Crystal record: Zr2TaSn (Cmcm)

Zr2TaSn was built from Ti2TaSn (Cmcm; itself a constructed crystal) by replacing Ti by Zr.

Structure relaxed by r2SCAN in a DFT program. Relaxed separately: the hybrid HSE06, PBEsol and the machine-learned potential MACE-MPA-0.

Computing times, on virtual CPUs of a shared AMD EPYC server
Method | k-points | One run
r2SCAN | 7×7×7 | 63 s on 1 CPU
PBEsol | 7×7×7 | 43 s on 1 CPU
HISS | 6×6×6 | 54 s on 6 CPUs
HSE06 | 6×6×6 | 46 s on 6 CPUs
MACE-MPA-0 | n/a | under 1 s on 1 CPU
One run is the wall time to compute the 8-atom cell from scratch, at fixed geometry with those k-points, plus any analysis of its bands, orbitals and charges, which differs between methods.

HSE06 tends to make a metal's bands too wide and its moments too large, so a GGA is often nearer to measurement. The density of states is a broadened average over interpolated bands, and can be 20% or more from the value at the Fermi level itself.

Formation energy (eV/atom): r2SCAN gives −0.283, HSE06 gives −0.303, PBEsol gives −0.301, MACE-MPA-0 gives −0.248
Volume per atom (Å³): r2SCAN gives 21.01, HSE06 gives 20.87, PBEsol gives 20.37, MACE-MPA-0 gives 20.90
Bulk modulus (GPa): PBEsol gives 131, MACE-MPA-0 gives 131
Density of states at E_F (states/eV per atom): r2SCAN gives 0.77, HSE06 gives 0.65, PBEsol gives 0.84
Shear modulus (GPa): PBEsol gives 45, MACE-MPA-0 gives 42
Debye temperature from elasticity (K): PBEsol gives 263, MACE-MPA-0 gives 255
Highest phonon at Γ (cm⁻¹): r2SCAN gives 232, HSE06 gives 233, PBEsol gives 234, MACE-MPA-0 gives 198

It has no band gap in r2SCAN, and the states at the Fermi level are mainly Zr d and Ta d. It has none in HISS or HSE06 either.

At 0 K, r2SCAN finds no imaginary vibration at the zone centre.

The crystal is orthorhombic (Cmcm). Its primitive cell in extended XYZ format, in Å:
8
Lattice="3.3214 -5.0601 0 3.3214 5.0601 0 0 0 5.0002" pbc="T T T"
Zr 1.614 1.062 3.75
Zr 5.029 -1.062 1.25
Zr 1.614 -1.062 1.25
Zr 5.029 1.062 3.75
Sn 3.321 3.44 3.75
Sn 3.321 -3.44 1.25
Ta 3.321 -1.327 3.75
Ta 3.321 1.327 1.25